Relaxed point defects in Tl3NdSe3 (P21/m)

Each is one defect in a periodic cell, named by the atoms that it adds and removes. Nearby atoms may have rearranged, and its site needn't be the most stable one. Unless it was free, the lattice is the bulk crystal's, which may come from another functional.

One Se vacancy (Nd8Se23Tl24, charge +2), relaxed in r2SCAN+rVV10:
55
Lattice="8.861 -8.5824 -0.4417 -8.861 -8.5824 0.4417 -7.4553 0 -11.7196" pbc="T T T"
Tl -4.946 -13.465 -10.59
Tl -4.719 -9.614 -10.502
Tl -4.708 -5.42 -10.503
Se -2.553 -11.789 -10.257
Tl -0.452 -9.58 -10.24
Se -2.62 -7.517 -10.232
Tl -13.821 -10.175 -10.125
Tl -9.313 -14.03 -9.808
Se -11.399 -11.822 -9.818
Tl -9.027 -10.049 -9.822
Tl -9.057 -4.991 -9.841
Tl 1.739 -7.508 -7.967
Tl -7.036 -11.836 -7.499
Tl -7.047 -7.512 -7.531
Tl -7.044 -3.196 -7.508
Se -4.64 -13.988 -7.416
Se -4.646 -1.03 -7.43
Nd -2.598 -11.801 -7.329
Se -4.65 -9.665 -7.308
Nd -2.598 -7.512 -7.3
Se -4.653 -5.357 -7.308
Nd -2.597 -3.224 -7.334
Se -0.588 -9.664 -7.229
Se -0.591 -5.356 -7.233
Se -9.479 -9.609 -6.913
Se -9.479 -5.415 -6.925
Nd -11.476 -7.512 -6.704
Se 1.993 -11.83 -4.98
Se 1.983 -7.512 -4.942
Nd 3.96 -9.673 -4.828
Se -6.865 -11.784 -4.524
Se -6.836 -7.515 -4.488
Se -2.803 -16.1 -4.367
Nd -4.895 -13.935 -4.381
Se -2.807 -11.823 -4.379
Se -2.809 -3.201 -4.383
Tl -0.336 -13.948 -4.271
Nd -4.836 -9.655 -4.327
Se -2.772 -7.514 -4.307
Nd -4.836 -5.373 -4.33
Tl -0.352 -9.676 -4.196
Tl -0.353 -5.348 -4.199
Tl -9.193 -9.669 -3.822
Tl 1.823 -11.768 -1.967
Se 3.952 -9.662 -1.931
Tl 1.842 -7.5 -1.915
Se 3.988 -5.369 -1.924
Tl 1.853 -3.269 -1.948
Tl 6.079 -7.529 -1.568
Tl -7.048 -7.524 -1.474
Se -4.878 -9.641 -1.373
Se -4.899 -5.382 -1.375
Tl -2.73 -7.502 -1.268
Tl -2.73 -11.827 -1.234
Tl -2.751 -3.184 -1.232

One Se vacancy (Nd8Se23Tl24, charge -2), relaxed in r2SCAN+rVV10:
55
Lattice="8.861 -8.5824 -0.4417 -8.861 -8.5824 0.4417 -7.4553 0 -11.7196" pbc="T T T"
Tl -4.811 -9.492 -10.523
Tl -4.723 -5.15 -10.488
Tl -0.583 -10.016 -10.357
Se -2.961 -11.841 -10.339
Se -2.573 -7.464 -10.295
Tl -12.723 -6.304 -10.103
Tl -13.399 -9.683 -9.931
Tl -10.122 -8.962 -9.906
Tl -9.509 -5.264 -9.89
Tl -9.195 -14.001 -9.755
Se -11.269 -11.884 -9.819
Tl 1.747 -7.611 -7.998
Tl -7.152 -11.762 -7.577
Tl -7.159 -7.487 -7.626
Tl -7.157 -3.303 -7.592
Se -4.734 -14.031 -7.391
Nd -2.715 -11.842 -7.439
Nd -2.6 -7.529 -7.417
Nd -2.564 -3.233 -7.367
Se -0.655 -9.747 -7.307
Se -4.704 -9.621 -7.347
Se -4.631 -5.356 -7.347
Se -4.68 -1.152 -7.271
Se -0.578 -5.398 -7.178
Se -9.472 -9.604 -6.865
Nd -11.529 -7.541 -6.915
Se -9.535 -5.366 -6.846
Se 1.974 -7.54 -4.904
Nd 3.987 -9.68 -4.785
Se 2.01 -11.832 -4.736
Se -2.838 -16.078 -4.453
Se -6.881 -11.755 -4.49
Se -2.85 -11.812 -4.454
Se -6.848 -7.484 -4.526
Nd -4.919 -13.926 -4.411
Nd -4.846 -9.63 -4.381
Se -2.765 -7.513 -4.434
Nd -4.837 -5.355 -4.402
Se -2.77 -3.21 -4.385
Tl -0.385 -13.939 -4.256
Tl -0.369 -9.728 -4.259
Tl -0.328 -5.341 -4.151
Tl -9.22 -9.592 -3.824
Se 4.086 -9.614 -1.872
Se 3.954 -5.311 -1.942
Tl 1.908 -7.505 -1.843
Tl 1.91 -3.057 -1.739
Tl 2.101 -11.899 -1.609
Tl 6.12 -7.417 -1.501
Se -4.699 -5.455 -1.5
Se -4.756 -9.544 -1.431
Tl -6.983 -7.427 -1.429
Tl -2.482 -7.504 -1.301
Tl -2.695 -3.215 -1.156
Tl -2.707 -11.763 -1.102

One Se vacancy (Nd8Se23Tl24, charge +1, atomic moments summing to 0.3 μB), relaxed in r2SCAN+rVV10:
55
Lattice="8.861 -8.5824 -0.4417 -8.861 -8.5824 0.4417 -7.4553 0 -11.7196" pbc="T T T"
Tl -4.517 -14.236 -10.51
Tl -4.749 -9.672 -10.517
Tl -4.737 -5.375 -10.519
Se -2.648 -11.902 -10.277
Tl -0.502 -9.715 -10.27
Se -2.611 -7.526 -10.26
Tl -13.331 -9.369 -10.107
Tl -9.56 -9.438 -9.867
Tl -9.366 -13.918 -9.836
Se -11.496 -11.718 -9.846
Tl -9.612 -5.629 -9.846
Tl 1.744 -7.511 -7.963
Tl -7.054 -7.513 -7.556
Tl -7.098 -3.243 -7.566
Tl -7.078 -11.802 -7.521
Nd -2.61 -11.822 -7.355
Nd -2.588 -7.512 -7.354
Nd -2.616 -3.203 -7.36
Se -4.658 -1.035 -7.351
Se -4.649 -13.989 -7.329
Se -4.645 -9.664 -7.332
Se -0.599 -9.68 -7.255
Se -4.65 -5.364 -7.345
Se -0.602 -5.339 -7.259
Se -9.471 -9.624 -6.873
Se -9.473 -5.407 -6.863
Nd -11.477 -7.52 -6.674
Se 1.988 -11.826 -4.954
Se 1.986 -7.501 -4.916
Nd 3.957 -9.678 -4.806
Se -6.846 -7.518 -4.523
Se -6.849 -11.778 -4.443
Se -2.794 -11.814 -4.392
Nd -4.826 -9.644 -4.375
Se -2.769 -7.497 -4.389
Nd -4.847 -5.368 -4.388
Se -2.813 -3.203 -4.398
Se -2.801 -16.102 -4.32
Nd -4.881 -13.927 -4.339
Tl -0.35 -13.943 -4.227
Tl -0.357 -9.671 -4.216
Tl -0.354 -5.332 -4.212
Tl -9.204 -9.677 -3.787
Tl 1.866 -11.817 -1.891
Se 3.976 -9.676 -1.898
Tl 1.883 -7.494 -1.892
Se 4.059 -5.371 -1.882
Tl 1.976 -3.201 -1.814
Tl 6.126 -7.564 -1.529
Tl -7.016 -7.537 -1.526
Se -4.863 -5.405 -1.456
Se -4.774 -9.595 -1.443
Tl -2.646 -7.462 -1.363
Tl -2.682 -11.797 -1.208
Tl -2.743 -3.229 -1.208

One Se vacancy (Nd8Se23Tl24, charge -1, atomic moments summing to 0.3 μB), relaxed in r2SCAN+rVV10:
55
Lattice="8.861 -8.5824 -0.4417 -8.861 -8.5824 0.4417 -7.4553 0 -11.7196" pbc="T T T"
Tl -4.151 -14.645 -10.505
Tl -4.803 -9.556 -10.515
Tl -4.733 -5.271 -10.506
Tl -0.581 -9.903 -10.355
Se -2.871 -11.87 -10.32
Se -2.585 -7.491 -10.281
Tl -13.33 -9.488 -9.989
Tl -9.92 -9.092 -9.891
Tl -9.574 -5.429 -9.879
Tl -9.274 -13.955 -9.789
Se -11.379 -11.818 -9.832
Tl 1.736 -7.581 -7.986
Tl -7.128 -11.766 -7.57
Tl -7.12 -7.483 -7.592
Tl -7.144 -3.297 -7.569
Se -4.718 -14.011 -7.361
Nd -2.689 -11.835 -7.411
Nd -2.587 -7.524 -7.393
Nd -2.581 -3.217 -7.365
Se -0.636 -9.732 -7.303
Se -4.686 -9.63 -7.342
Se -4.63 -5.362 -7.339
Se -4.675 -1.109 -7.297
Se -0.584 -5.373 -7.207
Se -9.471 -9.605 -6.86
Nd -11.511 -7.527 -6.841
Se -9.515 -5.37 -6.846
Se 1.978 -7.535 -4.907
Se 2.016 -11.838 -4.821
Nd 3.985 -9.684 -4.787
Se -6.877 -11.755 -4.462
Se -6.835 -7.485 -4.518
Se -2.827 -16.074 -4.412
Nd -4.916 -13.923 -4.384
Se -2.836 -11.817 -4.435
Nd -4.84 -9.639 -4.379
Se -2.754 -7.519 -4.415
Nd -4.817 -5.358 -4.389
Se -2.767 -3.203 -4.387
Tl -0.354 -9.727 -4.254
Tl -0.371 -13.929 -4.247
Tl -0.334 -5.345 -4.171
Tl -9.214 -9.605 -3.813
Se 4.067 -9.64 -1.875
Tl 1.897 -7.528 -1.861
Se 3.972 -5.343 -1.922
Tl 1.931 -3.103 -1.772
Tl 2.055 -11.888 -1.691
Tl -6.977 -7.472 -1.468
Tl 6.127 -7.457 -1.546
Se -4.716 -5.441 -1.479
Se -4.762 -9.575 -1.446
Tl -2.556 -7.512 -1.316
Tl -2.673 -3.217 -1.174
Tl -2.714 -11.793 -1.135

One Nd vacancy (Nd7Se24Tl24, charge -3), relaxed in r2SCAN+rVV10:
55
Lattice="8.861 -8.5824 -0.4417 -8.861 -8.5824 0.4417 -7.4553 0 -11.7196" pbc="T T T"
Tl -4.745 -9.689 -10.515
Tl -4.74 -5.338 -10.522
Tl -4.704 -14.033 -10.377
Se -2.609 -11.805 -10.285
Tl -0.502 -9.635 -10.262
Se -2.662 -7.514 -10.271
Tl -13.568 -9.585 -9.946
Se -11.469 -7.511 -9.881
Tl -9.363 -13.979 -9.82
Se -11.467 -11.798 -9.842
Tl -9.39 -9.58 -9.68
Tl -9.388 -5.434 -9.7
Tl 1.957 -7.511 -8
Tl -7.122 -11.799 -7.593
Tl -7.122 -3.227 -7.574
Tl -7.302 -7.516 -7.451
Nd -2.589 -11.895 -7.362
Se -4.663 -9.669 -7.363
Nd -2.628 -7.515 -7.353
Se -4.666 -5.365 -7.365
Nd -2.602 -3.133 -7.359
Se -4.708 -13.88 -7.34
Se -0.615 -9.642 -7.268
Se -0.617 -5.379 -7.274
Se -4.709 -1.135 -7.346
Se -9.406 -9.734 -6.762
Se -9.411 -5.308 -6.784
Se 2.036 -11.773 -4.923
Nd 4.088 -9.607 -4.905
Se 2.021 -7.508 -4.944
Nd -4.769 -13.994 -4.457
Se -6.82 -11.835 -4.491
Se -2.772 -11.788 -4.386
Nd -4.853 -9.667 -4.427
Se -6.843 -7.513 -4.45
Se -2.805 -7.51 -4.409
Nd -4.854 -5.352 -4.427
Se -2.778 -3.234 -4.384
Se -2.76 -16.098 -4.309
Tl -0.399 -13.988 -4.295
Tl -0.345 -9.654 -4.257
Tl -0.345 -5.364 -4.265
Tl -9.258 -9.628 -3.84
Tl 1.893 -11.841 -1.923
Se 4.005 -9.667 -1.926
Tl 1.94 -7.508 -1.916
Se 4.016 -5.348 -1.924
Tl 1.888 -3.194 -1.935
Tl 6.174 -7.507 -1.761
Se -4.851 -9.678 -1.513
Se -4.839 -5.347 -1.512
Tl -6.92 -7.512 -1.411
Tl -2.739 -11.789 -1.17
Tl -2.743 -3.218 -1.178
Tl -2.783 -7.522 -0.97

One Nd vacancy (Nd7Se24Tl24, charge -2, atomic moments summing to 0.7 μB), relaxed in r2SCAN+rVV10:
55
Lattice="8.861 -8.5824 -0.4417 -8.861 -8.5824 0.4417 -7.4553 0 -11.7196" pbc="T T T"
Tl -4.677 -14.041 -10.464
Tl -4.759 -9.676 -10.535
Tl -4.755 -5.346 -10.54
Se -2.622 -11.783 -10.306
Tl -0.519 -9.62 -10.304
Se -2.673 -7.511 -10.276
Tl -13.546 -9.574 -10.014
Tl -9.377 -13.986 -9.865
Se -11.479 -11.818 -9.862
Tl -9.393 -9.605 -9.767
Se -11.446 -7.512 -9.81
Tl -9.395 -5.407 -9.767
Tl 1.907 -7.522 -8.002
Tl -7.257 -7.506 -7.474
Se -4.762 -13.799 -7.371
Tl -7.122 -11.81 -7.373
Nd -2.607 -11.823 -7.388
Se -4.696 -9.655 -7.352
Nd -2.637 -7.516 -7.362
Se -4.694 -5.382 -7.358
Tl -7.124 -3.221 -7.415
Nd -2.626 -3.212 -7.385
Se -4.728 -1.202 -7.367
Se -0.609 -9.626 -7.283
Se -0.606 -5.401 -7.291
Se -9.388 -9.805 -6.816
Se -9.425 -5.258 -6.821
Se 2.045 -7.509 -4.966
Se 2.04 -11.774 -4.853
Nd 4.101 -9.615 -4.884
Se -6.857 -7.512 -4.467
Se -2.75 -16.097 -4.365
Nd -4.755 -13.993 -4.431
Se -6.816 -11.833 -4.402
Se -2.768 -11.776 -4.407
Nd -4.846 -9.654 -4.399
Se -2.802 -7.51 -4.409
Nd -4.85 -5.362 -4.404
Se -2.768 -3.247 -4.406
Tl -0.399 -13.974 -4.274
Tl -0.352 -5.392 -4.255
Tl -0.348 -9.634 -4.247
Tl -9.257 -9.638 -3.82
Tl 1.917 -11.828 -1.859
Se 4.028 -9.66 -1.926
Tl 1.948 -7.509 -1.936
Se 4.036 -5.355 -1.925
Tl 1.909 -3.204 -1.853
Tl 6.18 -7.505 -1.783
Se -4.849 -9.665 -1.493
Se -4.83 -5.357 -1.496
Tl -6.939 -7.507 -1.429
Tl -2.725 -11.781 -1.189
Tl -2.725 -3.22 -1.195
Tl -2.781 -7.522 -0.962

One interstitial Se atom (Nd8Se25Tl24, charge -2), relaxed in r2SCAN+rVV10:
57
Lattice="8.861 -8.5824 -0.4417 -8.861 -8.5824 0.4417 -7.4553 0 -11.7196" pbc="T T T"
Se -7.135 -3.229 -10.852
Tl -4.555 -13.883 -10.536
Tl -4.56 -9.704 -10.532
Tl -5.016 -5.452 -10.483
Se -2.348 -11.797 -10.263
Tl -0.21 -9.549 -10.279
Se -2.586 -7.503 -10.235
Tl -13.912 -9.555 -10.079
Tl -9.512 -13.86 -9.864
Tl -9.505 -9.718 -9.862
Tl -9.085 -5.491 -9.882
Se -11.722 -11.785 -9.821
Se -11.478 -7.528 -9.807
Tl 1.782 -7.485 -7.976
Tl -7.043 -11.797 -7.657
Tl -7.081 -7.533 -7.52
Tl -7.035 -3.226 -7.545
Se -4.606 -13.919 -7.36
Se -4.597 -9.684 -7.352
Nd -2.57 -7.517 -7.364
Nd -2.652 -3.22 -7.371
Nd -2.503 -11.808 -7.349
Se -4.655 -5.396 -7.301
Se -0.598 -5.329 -7.292
Se -4.669 -1.048 -7.308
Se -0.54 -9.635 -7.187
Nd -11.446 -7.507 -6.934
Se -9.461 -9.684 -6.849
Se -9.405 -5.396 -6.767
Se 2.019 -7.511 -4.929
Se 2.058 -11.807 -4.761
Nd 4.044 -9.649 -4.796
Se -6.835 -11.8 -4.715
Se -6.832 -7.498 -4.471
Se -2.783 -16.07 -4.384
Nd -4.851 -13.926 -4.399
Se -2.774 -11.8 -4.366
Nd -4.853 -9.672 -4.39
Se -2.774 -7.536 -4.373
Se -2.767 -3.208 -4.413
Nd -4.802 -5.364 -4.347
Tl -0.315 -5.328 -4.268
Tl -0.327 -13.949 -4.19
Tl -0.331 -9.664 -4.172
Tl -9.176 -9.682 -3.816
Se 4.06 -9.598 -1.886
Tl 1.849 -7.549 -1.881
Se 3.819 -5.317 -1.922
Tl 1.496 -3.253 -1.931
Tl 2.018 -11.812 -1.804
Se -5.06 -9.71 -1.476
Tl 6.033 -7.354 -1.538
Tl -6.973 -7.432 -1.408
Se -4.737 -5.399 -1.441
Tl -2.947 -11.795 -1.111
Tl -2.82 -7.686 -1.097
Tl -2.562 -3.177 -1.108

One interstitial Se atom (Nd8Se25Tl24, charge -1, atomic moments summing to 0.6 μB), loosely relaxed in r2SCAN+rVV10:
57
Lattice="8.861 -8.5824 -0.4417 -8.861 -8.5824 0.4417 -7.4553 0 -11.7196" pbc="T T T"
Se -7.073 -3.129 -11.037
Tl -4.613 -13.968 -10.542
Tl -4.639 -9.653 -10.538
Tl -4.91 -5.41 -10.504
Se -2.502 -11.816 -10.266
Se -2.515 -7.554 -10.257
Tl -0.354 -9.703 -10.245
Tl -13.838 -9.464 -10.063
Tl -9.477 -13.842 -9.866
Se -11.674 -11.756 -9.829
Tl -9.432 -9.708 -9.824
Se -11.39 -7.497 -9.801
Tl -9.18 -5.39 -9.837
Tl 1.77 -7.502 -7.993
Tl -7.081 -11.805 -7.56
Tl -7.097 -7.515 -7.529
Tl -7.033 -3.229 -7.535
Nd -2.572 -7.528 -7.355
Nd -2.64 -3.211 -7.37
Se -4.641 -13.944 -7.343
Nd -2.565 -11.81 -7.342
Se -4.636 -9.667 -7.342
Se -4.652 -5.394 -7.329
Se -0.606 -5.341 -7.277
Se -4.673 -1.049 -7.318
Se -0.558 -9.67 -7.205
Nd -11.44 -7.509 -6.917
Se -9.457 -9.675 -6.803
Se -9.431 -5.367 -6.758
Se 2.002 -7.511 -4.939
Se 2.035 -11.812 -4.815
Nd 4.021 -9.655 -4.802
Se -6.868 -11.805 -4.553
Se -6.85 -7.497 -4.486
Se -2.793 -16.079 -4.381
Nd -4.853 -13.943 -4.385
Se -2.8 -11.799 -4.37
Nd -4.86 -9.658 -4.387
Se -2.782 -7.535 -4.384
Nd -4.822 -5.363 -4.361
Se -2.783 -3.211 -4.413
Tl -0.348 -13.935 -4.184
Tl -0.341 -9.685 -4.184
Tl -0.362 -5.362 -4.228
Tl -9.212 -9.655 -3.766
Se 4.026 -9.606 -1.892
Tl 1.852 -7.534 -1.898
Se 3.949 -5.374 -1.899
Tl 1.81 -3.275 -1.908
Tl 1.994 -11.821 -1.824
Tl 6.125 -7.458 -1.587
Se -4.998 -9.672 -1.462
Se -4.771 -5.41 -1.456
Tl -7.002 -7.437 -1.441
Tl -2.635 -3.189 -1.183
Tl -2.868 -11.773 -1.133
Tl -2.778 -7.628 -1.113

One interstitial Nd atom (Nd9Se24Tl24, charge +3), loosely relaxed in r2SCAN+rVV10:
57
Lattice="8.861 -8.5824 -0.4417 -8.861 -8.5824 0.4417 -7.4553 0 -11.7196" pbc="T T T"
Tl -1.026 -9.13 -10.932
Tl -9.902 -5.845 -10.565
Tl -4.862 -5.109 -10.596
Tl -4.852 -13.985 -10.275
Tl -4.858 -9.637 -10.275
Se -2.587 -11.796 -10.216
Tl -13.726 -9.88 -10.161
Se -2.981 -7.301 -10.114
Tl -9.416 -13.962 -9.793
Tl -9.373 -9.621 -9.761
Se -11.427 -11.783 -9.703
Se -11.793 -7.714 -9.681
Tl -8.486 -3.213 -9.68
Tl 1.868 -7.444 -7.87
Tl -7.051 -11.806 -7.501
Se -0.324 -9.76 -7.382
Tl -6.988 -7.567 -7.442
Nd -2.494 -11.805 -7.261
Nd -2.516 -7.546 -7.291
Nd -2.504 -3.226 -7.252
Se -4.515 -13.92 -7.243
Se -4.529 -9.696 -7.244
Se -0.56 -5.405 -7.18
Se -4.735 -5.242 -7.145
Se -4.722 -1.185 -7.145
Se -9.173 -5.25 -6.928
Nd -11.375 -7.49 -6.849
Nd -6.899 -3.21 -6.783
Se -9.417 -9.627 -6.716
Se 2.168 -7.564 -4.784
Nd 4.276 -9.58 -4.571
Se -6.826 -11.806 -4.509
Se -2.655 -16.004 -4.361
Se 2.239 -11.794 -4.449
Se -2.661 -7.599 -4.36
Se -6.706 -7.45 -4.359
Nd -4.798 -13.901 -4.292
Se -2.697 -11.792 -4.314
Nd -4.81 -9.694 -4.296
Se -2.607 -3.222 -4.285
Tl -0.229 -13.916 -4.183
Tl -0.225 -9.67 -4.181
Nd -4.598 -5.436 -4.134
Tl -0.195 -5.437 -4.146
Tl -9.05 -9.593 -3.691
Tl 1.763 -3.25 -1.964
Tl 6.371 -7.073 -1.82
Se 3.979 -5.299 -1.816
Se 4.486 -9.548 -1.688
Tl 2.077 -7.614 -1.727
Se -4.939 -9.737 -1.383
Tl -2.567 -7.954 -1.358
Tl 2.455 -11.789 -1.298
Tl -6.831 -7.418 -1.305
Se -4.42 -5.473 -1.253
Tl -2.316 -3.227 -1.336
Tl -2.718 -11.782 -1.094

One interstitial Tl atom (Nd8Se24Tl25, charge +3), loosely relaxed in r2SCAN+rVV10:
57
Lattice="8.861 -8.5824 -0.4417 -8.861 -8.5824 0.4417 -7.4553 0 -11.7196" pbc="T T T"
Tl -4.651 -5.89 -10.801
Tl -4.616 -13.989 -10.535
Tl -4.65 -9.63 -10.531
Tl -13.492 -9.171 -10.386
Se -2.593 -11.788 -10.285
Tl -0.346 -9.762 -10.322
Se -2.363 -7.591 -10.258
Tl -9.44 -13.763 -9.913
Tl -9.45 -9.843 -9.887
Tl -9.221 -5.228 -9.925
Se -11.861 -11.793 -9.809
Se -11.208 -7.435 -9.82
Tl -5.864 -3.258 -9.318
Tl 1.777 -7.467 -7.998
Tl -7.087 -7.558 -7.553
Tl -7.062 -11.789 -7.47
Se -4.636 -13.99 -7.362
Nd -2.707 -11.8 -7.37
Se -4.638 -9.604 -7.37
Nd -2.585 -7.443 -7.351
Se -4.692 -5.361 -7.339
Se -0.587 -5.319 -7.302
Nd -2.6 -3.218 -7.302
Se -4.711 -1.073 -7.347
Se -0.594 -9.717 -7.228
Nd -11.454 -7.581 -6.903
Se -9.454 -9.685 -6.816
Se -9.453 -5.301 -6.837
Tl -7.549 -3.214 -6.69
Se 2.014 -7.531 -4.97
Nd 4.082 -9.606 -4.781
Se 2.039 -11.783 -4.555
Se -6.834 -11.789 -4.454
Se -6.853 -7.464 -4.536
Se -2.763 -16.068 -4.42
Nd -4.859 -13.943 -4.376
Se -2.799 -11.79 -4.398
Nd -4.855 -9.63 -4.383
Se -2.761 -7.511 -4.422
Se -2.779 -3.207 -4.383
Nd -4.776 -5.392 -4.333
Tl -0.323 -5.337 -4.223
Tl -0.435 -13.976 -4.114
Tl -0.436 -9.602 -4.073
Tl -9.192 -9.651 -3.751
Tl 1.855 -7.62 -1.991
Se 4.098 -9.636 -1.889
Se 4.017 -5.404 -1.903
Tl 1.925 -3.209 -1.837
Tl 6.23 -7.514 -1.672
Tl 2.054 -11.837 -1.559
Se -4.84 -9.596 -1.475
Tl -7.006 -7.383 -1.548
Se -4.719 -5.398 -1.44
Tl -2.767 -11.797 -1.27
Tl -2.591 -7.522 -1.237
Tl -2.622 -3.204 -1.24

One interstitial Tl atom (Nd8Se24Tl25, charge +1), loosely relaxed in r2SCAN+rVV10:
57
Lattice="8.861 -8.5824 -0.4417 -8.861 -8.5824 0.4417 -7.4553 0 -11.7196" pbc="T T T"
Tl -4.505 -5.874 -10.802
Tl -4.569 -9.588 -10.556
Tl -4.586 -13.994 -10.542
Tl -13.366 -9.205 -10.377
Se -2.542 -11.791 -10.259
Se -2.24 -7.581 -10.271
Tl -0.27 -9.777 -10.154
Tl -9.293 -13.784 -9.821
Se -11.648 -11.804 -9.841
Tl -9.306 -9.792 -9.837
Se -11.153 -7.436 -9.824
Tl -9.163 -5.244 -9.731
Tl -5.856 -3.261 -9.581
Tl 1.727 -7.506 -7.989
Tl -7.139 -7.507 -7.554
Tl -7.105 -11.797 -7.487
Se -4.696 -13.98 -7.365
Se -4.689 -9.615 -7.371
Nd -2.617 -7.478 -7.368
Se -4.719 -5.337 -7.388
Se -4.74 -1.11 -7.398
Nd -2.681 -11.804 -7.343
Nd -2.612 -3.216 -7.328
Se -0.613 -5.337 -7.236
Se -0.668 -9.652 -7.129
Nd -11.498 -7.549 -6.922
Tl -7.426 -3.218 -6.898
Se -9.476 -9.672 -6.809
Se -9.538 -5.377 -6.703
Se 1.962 -7.529 -4.959
Nd 3.985 -9.651 -4.814
Se 1.954 -11.792 -4.553
Se -6.902 -7.49 -4.519
Se -2.832 -16.104 -4.424
Nd -4.894 -13.957 -4.404
Se -6.879 -11.796 -4.434
Se -2.843 -11.798 -4.385
Nd -4.89 -9.635 -4.413
Se -2.836 -7.479 -4.426
Nd -4.889 -5.359 -4.367
Se -2.833 -3.218 -4.399
Tl -0.383 -5.352 -4.196
Tl -0.448 -13.965 -4.092
Tl -0.46 -9.623 -4.081
Tl -9.247 -9.663 -3.766
Tl 1.87 -7.588 -1.983
Se 4.121 -9.602 -1.908
Se 4.044 -5.41 -1.931
Tl 1.969 -3.204 -1.848
Tl 6.278 -7.503 -1.705
Tl 2.051 -11.759 -1.585
Se -4.792 -9.59 -1.499
Tl -6.992 -7.435 -1.536
Se -4.78 -5.386 -1.464
Tl -2.607 -7.467 -1.253
Tl -2.744 -11.8 -1.224
Tl -2.679 -3.221 -1.204

Se in place of one Nd atom (Nd7Se25Tl24, charge +1), loosely relaxed in r2SCAN+rVV10:
56
Lattice="8.861 -8.5824 -0.4417 -8.861 -8.5824 0.4417 -7.4553 0 -11.7196" pbc="T T T"
Tl -4.661 -9.588 -10.559
Tl -4.65 -5.408 -10.568
Tl -4.761 -13.943 -10.506
Se -2.617 -11.807 -10.277
Tl -0.424 -9.715 -10.261
Se -2.469 -7.502 -10.279
Tl -13.636 -9.694 -10.092
Tl -9.362 -9.625 -9.858
Tl -9.409 -5.406 -9.908
Tl -9.272 -13.874 -9.806
Se -11.456 -11.784 -9.829
Se -11.529 -7.534 -9.515
Tl 1.746 -7.496 -7.99
Tl -6.946 -11.86 -7.516
Tl -7.051 -7.518 -7.53
Se -4.67 -13.999 -7.375
Nd -2.65 -11.816 -7.369
Nd -2.536 -7.509 -7.358
Tl -7.03 -3.217 -7.427
Nd -2.679 -3.211 -7.364
Se -4.694 -1.004 -7.384
Se -4.639 -9.633 -7.342
Se -4.651 -5.393 -7.332
Se -0.598 -9.717 -7.228
Se -0.614 -5.279 -7.226
Se -11.453 -7.537 -6.911
Se -9.719 -9.374 -6.782
Se -9.683 -5.637 -6.832
Se 1.98 -11.854 -4.883
Nd 3.956 -9.649 -4.851
Se 1.951 -7.504 -4.943
Se -2.824 -16.088 -4.572
Se -6.888 -11.741 -4.504
Se -6.85 -7.508 -4.479
Nd -4.898 -13.939 -4.418
Se -2.814 -11.821 -4.41
Nd -4.831 -9.64 -4.361
Se -2.753 -7.509 -4.388
Se -2.822 -3.184 -4.405
Nd -4.827 -5.378 -4.346
Tl -0.425 -14.015 -4.164
Tl -0.358 -9.695 -4.181
Tl -0.359 -5.312 -4.193
Tl -9.289 -9.583 -3.694
Se 4.019 -9.629 -1.941
Tl 1.857 -7.507 -1.919
Se 4.008 -5.375 -1.949
Tl 1.934 -3.186 -1.89
Tl 1.972 -11.845 -1.833
Tl 6.131 -7.504 -1.676
Se -4.775 -9.618 -1.431
Tl -6.93 -7.503 -1.442
Se -4.74 -5.415 -1.419
Tl -2.599 -7.534 -1.324
Tl -2.713 -11.832 -1.218
Tl -2.7 -3.176 -1.219

Se in place of one Nd atom (Nd7Se25Tl24, charge -1), loosely relaxed in r2SCAN+rVV10:
56
Lattice="8.861 -8.5824 -0.4417 -8.861 -8.5824 0.4417 -7.4553 0 -11.7196" pbc="T T T"
Tl -4.818 -9.586 -10.522
Tl -4.643 -5.295 -10.525
Tl -4.928 -13.983 -10.356
Se -2.777 -11.819 -10.302
Tl -0.58 -9.719 -10.289
Se -2.642 -7.536 -10.29
Tl -13.607 -9.721 -9.994
Tl -9.334 -14.022 -9.927
Se -11.347 -11.758 -9.836
Tl -9.406 -9.436 -9.755
Tl -9.536 -5.402 -9.828
Se -11.657 -7.466 -9.348
Tl -7.166 -11.679 -8.402
Tl 1.87 -7.507 -7.998
Tl -7.223 -7.512 -7.46
Nd -2.825 -11.803 -7.391
Se -4.766 -9.573 -7.35
Nd -2.598 -7.513 -7.38
Tl -6.942 -3.181 -7.417
Se -5.196 -13.521 -7.347
Se -0.68 -9.747 -7.284
Se -0.522 -5.441 -7.346
Se -4.584 -5.323 -7.322
Nd -2.431 -3.188 -7.349
Se -4.578 -1.103 -7.323
Se -9.005 -10.01 -6.832
Se -11.528 -7.415 -6.831
Se -9.799 -5.559 -6.782
Se 2.037 -11.83 -4.855
Se 2.031 -7.573 -4.94
Nd 4.082 -9.671 -4.836
Se -2.772 -16.079 -4.433
Nd -4.87 -13.957 -4.444
Se -2.837 -11.788 -4.424
Nd -4.921 -9.667 -4.354
Se -2.788 -7.557 -4.406
Se -6.853 -7.447 -4.432
Nd -4.788 -5.368 -4.367
Se -2.731 -3.235 -4.38
Tl -0.353 -9.707 -4.267
Tl -0.272 -5.378 -4.302
Tl -0.439 -13.971 -4.171
Se -6.854 -11.816 -4.214
Tl -9.184 -9.647 -3.857
Se 4.107 -9.657 -1.909
Tl 1.99 -7.512 -1.902
Se 4.11 -5.379 -1.933
Tl 2.04 -11.84 -1.785
Tl 1.986 -3.212 -1.754
Tl 6.224 -7.511 -1.726
Se -4.786 -9.58 -1.408
Tl -6.942 -7.473 -1.404
Se -4.731 -5.424 -1.425
Tl -2.589 -7.532 -1.345
Tl -2.688 -11.761 -1.223
Tl -2.662 -3.236 -1.196
